Relaxed crystal structures

FeGa3 (P42/mnm), relaxed in r2SCAN+rVV10:
{"group": "P4_2/mnm", "cell": {"a": 6.169, "c": 6.463}, "sites": [["Fe", "4f", 0.3432, 0.3432, 0], ["Ga", "4c", 0, 0.5, 0], ["Ga", "8j", 0.1551, 0.1551, 0.2633]]}
